Relaxed surfaces of BaAuSi (P213)

Miller indices refer to the conventional cell with roughly a = 6.8 Å. A slab's termination, or an adsorbate's site, needn't be the most stable one. Unless it was free, the lattice is the bulk crystal's, which may come from another functional.

A (110) slab (12 Au, 12 Ba and 12 Si atoms), relaxed in r2SCAN:
36
Lattice="6.8244 0 0 0 9.6511 0 0 0 30.0306" pbc="T T F"
Ba 2.573 9.498 8.056
Ba 4.318 3.874 8.885
Si 2.294 6.432 9.085
Au 6.165 1.03 9.273
Si 1.23 2.488 9.667
Au 0.706 4.844 9.993
Au 4.1 7.208 10.513
Si 4.504 9.623 10.648
Au 2.71 1.503 11.378
Si 5.694 5.601 11.421
Ba 0.725 8.315 11.357
Ba 6.032 2.421 12.53
Ba 2.616 4.839 12.686
Si 2.264 1.633 13.794
Au 6.126 5.772 13.832
Ba 4.169 8.562 13.793
Si 1.115 7.251 14.592
Au 0.664 0.013 14.748
Au 4.077 2.399 15.282
Si 4.527 4.812 15.438
Si 5.676 0.78 16.237
Ba 0.757 3.502 16.238
Au 2.714 6.292 16.199
Ba 6.028 7.225 17.344
Ba 2.62 9.643 17.501
Si 2.282 6.463 18.609
Au 6.122 0.91 18.653
Ba 4.137 3.749 18.674
Si 1.092 2.441 19.383
Au 0.687 4.856 19.518
Au 4.119 7.22 20.037
Si 4.642 9.576 20.364
Au 2.753 1.383 20.758
Si 5.706 5.632 20.946
Ba 0.905 8.19 21.146
Ba 5.985 2.566 21.975

A (210) slab (16 Au, 16 Ba and 16 Si atoms), relaxed in r2SCAN:
48
Lattice="6.8244 0 0 0 15.2598 0 0 0 27.4004" pbc="T T F"
Si 5.866 8.882 8.565
Au 4.472 10.835 8.61
Au 6.111 14.504 8.573
Ba 4.083 1.836 8.738
Ba 5.982 5.598 8.692
Si 4.146 13.204 8.847
Ba 0.955 11.704 9.086
Si 1.13 0.579 9.285
Ba 2.642 7.974 9.504
Si 2.306 4.632 9.569
Au 0.693 2.815 10.068
Au 2.686 14.348 10.435
Au 6.157 8.432 10.956
Au 4.067 4.865 11.275
Si 5.664 3.019 11.655
Ba 4.205 11.153 11.796
Ba 5.992 14.871 11.848
Si 1.139 9.687 12.051
Si 4.538 7.097 12.208
Ba 0.785 5.636 12.5
Ba 2.613 1.882 12.682
Si 2.279 13.732 12.756
Au 0.671 11.896 12.998
Au 2.719 8.283 13.376
Au 6.132 2.398 14.024
Au 4.084 14.046 14.402
Si 5.691 12.209 14.644
Ba 6.026 8.799 14.718
Ba 4.198 5.046 14.9
Si 1.126 3.585 15.193
Si 4.551 0.995 15.35
Ba 2.58 11.07 15.553
Ba 0.793 14.789 15.604
Si 2.251 7.663 15.746
Au 0.654 5.817 16.126
Au 2.745 2.25 16.445
Au 6.098 11.593 16.965
Au 4.105 7.867 17.332
Si 5.718 6.05 17.832
Ba 6.054 2.707 17.896
Si 4.542 10.103 18.115
Ba 4.367 14.237 18.314
Si 0.733 12.737 18.553
Ba 2.57 5.084 18.708
Ba 0.67 8.846 18.662
Si 2.453 1.8 18.836
Au 2.699 11.437 18.828
Au 1.06 15.107 18.791

A (520) slab (36 Au, 36 Ba and 36 Si atoms), relaxed in r2SCAN:
108
Lattice="6.8244 0 0 0 36.7504 0 0 0 27.4252" pbc="T T F"
Ba 4.149 1.398 7.927
Si 1.021 0.177 8.093
Ba 5.99 5.138 8.105
Si 5.871 8.408 8.26
Au 4.478 10.352 8.46
Au 6.121 14.002 8.728
Si 2.317 4.089 8.937
Si 4.151 12.694 8.89
Ba 0.968 11.171 9.007
Ba 2.66 7.417 9.12
Ba 4.093 16.57 9.102
Au 0.686 2.263 9.221
Ba 5.979 20.334 9.389
Au 2.524 35.624 9.4
Si 1.141 15.27 9.547
Si 5.869 23.617 9.554
Au 4.467 25.542 9.825
Au 6.108 29.171 9.992
Ba 4.095 31.761 10.136
Si 2.316 19.285 10.159
Ba 0.96 26.37 10.339
Si 4.142 27.877 10.273
Ba 2.637 22.63 10.413
Au 0.7 17.434 10.51
Au 4.085 4.166 10.639
Au 6.176 7.762 10.605
Au 2.697 13.694 10.575
Ba 5.949 35.619 10.565
Si 1.164 30.401 10.774
Si 5.703 2.308 10.877
Si 2.379 34.384 11.436
Au 0.696 32.616 11.621
Si 4.553 6.325 11.731
Ba 4.217 10.393 11.662
Ba 2.635 1.143 11.774
Si 1.161 8.907 11.801
Ba 0.795 4.845 11.925
Au 4.069 19.368 11.887
Au 6.164 22.969 11.896
Au 2.676 28.873 11.945
Ba 6.005 14.089 12.022
Si 5.673 17.5 12.111
Si 2.29 12.88 12.834
Au 0.684 11.029 12.927
Au 2.739 7.397 13.008
Ba 2.627 16.279 13.042
Si 4.533 21.521 12.995
Si 1.138 24.114 13.113
Ba 4.207 25.601 13.062
Au 6.144 1.464 13.159
Ba 0.794 20.035 13.172
Si 5.629 32.68 13.168
Au 4.105 34.606 13.166
Ba 5.963 29.278 13.299
Ba 2.55 31.55 14.126
Ba 4.207 4.042 14.253
Au 2.732 22.614 14.266
Au 0.693 26.222 14.259
Si 2.217 28.148 14.257
Si 4.55 36.714 14.313
Si 1.121 2.557 14.43
Ba 6.039 7.799 14.383
Au 6.151 16.681 14.417
Ba 0.795 35.227 14.363
Au 4.096 13.049 14.498
Si 5.702 11.198 14.591
Si 2.261 6.578 15.314
Ba 2.593 9.989 15.403
Au 2.752 1.109 15.529
Au 0.657 4.71 15.539
Ba 4.207 19.233 15.5
Au 6.088 31.955 15.48
Si 4.573 15.171 15.625
Si 1.141 17.753 15.695
Ba 6.047 22.935 15.652
Ba 0.805 13.685 15.763
Au 4.108 28.212 15.804
Si 5.791 26.444 15.989
Si 2.29 21.77 16.548
Si 4.576 30.427 16.652
Au 2.764 16.315 16.82
Au 0.673 19.911 16.786
Au 4.112 6.644 16.916
Au 6.109 10.384 16.851
Ba 2.537 25.209 16.86
Ba 6.049 1.448 17.012
Ba 4.372 34.458 17.086
Si 0.73 32.951 17.153
Si 5.728 4.793 17.266
Ba 0.682 29.067 17.289
Au 2.696 31.657 17.433
Au 1.055 35.286 17.6
Si 2.457 0.46 17.871
Si 4.553 8.808 17.878
Ba 2.566 3.744 18.036
Au 5.936 25.204 18.025
Au 4.098 21.815 18.204
Ba 0.681 7.508 18.323
Ba 6.072 16.661 18.305
Ba 4.38 12.907 18.418
Si 0.738 11.384 18.536
Si 5.73 19.989 18.488
Au 2.709 10.076 18.697
Au 1.066 13.726 18.965
Si 2.458 15.67 19.165
Ba 2.578 18.939 19.32
Si 4.434 23.901 19.332
Ba 0.737 22.68 19.498

A (100) slab (8 Au, 8 Ba and 8 Si atoms), relaxed in r2SCAN:
24
Lattice="6.8244 0 0 0 6.8244 0 0 0 28.0905" pbc="T T F"
Ba 5.892 0.943 7.901
Si 4.671 4.485 8.314
Au 3.012 6.2 8.293
Si 2.19 1.254 9.536
Ba 0.804 4.257 9.767
Au 4.066 2.791 9.993
Au 0.617 0.713 11.32
Ba 4.226 6.055 11.493
Si 5.654 2.292 11.805
Si 1.098 5.712 12.877
Ba 2.582 2.63 13.219
Au 6.137 4.091 13.405
Au 2.725 6.146 14.685
Ba 5.994 0.782 14.872
Si 4.51 4.525 15.214
Si 2.242 1.12 16.285
Ba 0.814 4.181 16.598
Au 4.03 2.7 16.771
Au 0.654 0.621 18.097
Ba 4.216 5.979 18.323
Si 5.602 2.158 18.555
Au 6.424 4.037 19.798
Si 1.259 5.752 19.776
Ba 2.48 2.469 20.19
